Relaxed structures from a DFT study of Ti on Ga's site next to a vacancy of Ga in Ga2O3 (C2/m); on the Ga site with 4 O at a mean 1.84 Å and the Ga site with 4 O at a mean 1.84 Å

They can include metastable forms, forms that only their symmetry keeps from distorting, and reference structures, such as a clean host or a free molecule. Many lattices were held, and may come from another functional. Learned potentials proposed many of the starting structures, and made any amorphous part.

A supercell with the defect (66 Ga, 102 O and 1 Ti atoms, net moment 2 μB), relaxed in HSE06:
169
Lattice="-3.3507 -4.5598 -11.2842 -1.3888 -12.1593 5.641 -10.8679 6.0797 -5.6454" pbc="T T T"
Ga -13.527 -1.389 -15.283
O -13.084 -4.57 -13.498
O -13.099 -1.504 -13.499
O -12.993 1.514 -13.425
Ga -10.173 -0.005 -12.955
Ga -10.151 -3.052 -12.942
O -9.152 -4.562 -12.653
O -9.183 -1.519 -12.659
Ga -13.403 -3.051 -12.36
Ga -13.426 -6.094 -12.332
Ga -13.429 -0.045 -12.285
O -11.516 -6.078 -11.662
O -11.519 -3.035 -11.664
O -11.527 0.017 -11.665
O -5.306 -4.559 -11.514
O -13.56 -7.611 -10.931
O -7.448 -6.076 -10.918
O -13.576 -4.572 -10.931
O -7.448 -3.044 -10.922
O -13.572 -1.525 -10.915
Ga -11.691 -7.601 -10.252
Ga -11.692 -4.564 -10.256
Ga -11.768 -10.642 -10.236
Ga -5.617 -6.08 -10.162
Ga -5.618 -3.042 -10.165
Ga -11.677 -1.523 -10.236
Ga -11.684 1.522 -10.214
O -3.683 -5.987 -9.987
O -9.78 -7.602 -9.916
O -9.784 -4.558 -9.916
O -9.77 -1.515 -9.924
O -9.769 1.519 -9.928
Ga -8.799 -9.13 -9.63
Ga -8.799 -6.078 -9.631
Ga -8.793 -3.043 -9.628
Ga -8.774 0.002 -9.626
O -12.035 -12.161 -9.085
O -12.039 -9.121 -9.091
O -5.909 -7.61 -9.053
O -12.021 -6.079 -9.091
O -12.024 -3.04 -9.089
O -5.914 -1.511 -9.056
O -12.017 0.002 -9.08
O -11.988 3.07 -9.079
O -6.011 -4.56 -9.012
O -8.331 -12.156 -7.86
O -8.336 -9.125 -7.854
O -8.346 -6.081 -7.855
O -8.348 -3.028 -7.85
O -8.345 0.016 -7.846
Ga -5.422 -10.69 -7.301
Ga -11.554 -9.123 -7.328
Ga -5.425 -7.625 -7.289
Ga -11.551 -6.074 -7.328
Ga -5.446 -4.568 -7.287
Ga -11.558 -3.018 -7.32
Ga -5.437 -1.516 -7.289
Ga -11.56 0.053 -7.302
Ga -11.565 3.173 -7.291
O -4.464 -12.23 -7.024
O -10.579 -10.643 -7.019
O -4.45 -9.149 -7.002
O -10.581 -7.602 -7.013
O -4.443 -6.082 -7.028
O -10.583 -4.546 -7.01
O -4.447 -3.049 -7.026
O -10.588 -1.489 -7.024
O -10.597 1.593 -7.031
O -10.536 4.651 -6.942
Ga -8.654 -13.675 -6.695
Ga -8.66 -10.645 -6.694
Ga -8.659 -7.603 -6.701
Ga -8.663 -4.556 -6.699
Ga -8.676 -1.506 -6.692
Ga -8.692 1.538 -6.68
Ga -2.568 -3.01 -6.642
O -6.785 -13.688 -6.006
O -6.767 -10.651 -6.008
O -12.909 -9.136 -6.031
O -6.771 -7.605 -6.006
O -12.899 -6.091 -6.042
O -6.781 -4.558 -5.993
O -6.783 -1.519 -6.004
O -6.782 1.52 -6.008
O -8.825 -12.159 -5.281
O -8.825 -9.121 -5.285
O -8.826 -6.081 -5.296
O -8.836 -3.034 -5.283
O -2.697 -1.504 -5.258
O -8.84 0.012 -5.281
O -8.823 3.048 -5.283
O -2.707 -4.549 -5.247
Ga -6.915 -12.177 -4.609
Ga -6.931 -9.133 -4.597
Ga -13.039 -7.629 -4.647
Ga -6.943 -6.084 -4.591
Ga -6.948 -3.036 -4.589
Ga -6.947 0.005 -4.595
Ga -6.953 3.036 -4.594
O -5.073 -15.292 -4.346
O -5.01 -12.233 -4.258
O -5.019 -9.15 -4.265
O -11.16 -7.59 -4.263
O -5.024 -6.094 -4.279
O -11.164 -4.557 -4.26
O -5.026 -3.038 -4.276
O -11.158 -1.491 -4.287
O -5.028 0.003 -4.271
O -11.143 1.591 -4.266
Ga -4.043 -13.814 -3.998
Ga -4.047 -10.693 -3.987
Ga -10.17 -9.123 -4
Ga -4.049 -7.622 -3.969
Ga -10.161 -6.071 -4.002
Ga -4.056 -4.566 -3.962
Ga -10.182 -3.015 -4
Ga -4.053 -1.517 -3.96
Ga -10.185 0.05 -3.988
O -7.262 -10.656 -3.443
O -7.259 -7.612 -3.439
O -7.262 -4.559 -3.434
O -7.271 -1.515 -3.435
O -7.277 1.516 -3.429
O -9.597 -6.08 -2.276
O -3.619 -13.71 -2.21
O -3.59 -10.641 -2.209
O -9.693 -9.128 -2.233
O -3.583 -7.6 -2.2
O -3.587 -4.56 -2.198
O -9.699 -3.03 -2.236
O -3.568 -1.519 -2.198
O -3.573 1.521 -2.204
Ga -6.833 -10.642 -1.663
Ga -6.814 -7.597 -1.661
Ga -6.808 -4.562 -1.658
Ga -6.808 -1.51 -1.659
O -5.838 -12.159 -1.361
O -5.837 -9.125 -1.365
O -5.823 -6.082 -1.374
O -5.828 -3.037 -1.373
O -11.925 -4.651 -1.301
Ga -3.924 -12.162 -1.075
Ga -3.929 -9.117 -1.054
Ga -9.989 -7.599 -1.123
Ga -9.989 -4.559 -1.127
Ga -3.838 0.002 -1.052
Ga -3.915 -6.076 -1.034
Ga -3.916 -3.039 -1.038
O -2.035 -9.115 -0.374
O -8.159 -7.596 -0.368
O -2.031 -6.068 -0.358
O -8.159 -4.564 -0.371
O -2.047 -3.03 -0.358
O -10.302 -6.081 0.226
O -4.08 -10.658 0.376
O -4.088 -7.604 0.374
O -4.091 -4.562 0.373
Ga -2.178 -10.594 0.995
Ga -2.182 -4.545 1.043
Ga -2.204 -7.589 1.071
O -6.424 -9.121 1.37
O -6.455 -6.078 1.364
Ga -5.435 -10.635 1.666
Ga -5.456 -7.588 1.653
O -2.612 -12.153 2.138
O -2.509 -9.136 2.21
O -2.524 -6.07 2.209
Ga -2.082 -9.249 3.994
Ti -1.388 -12.159 5.639
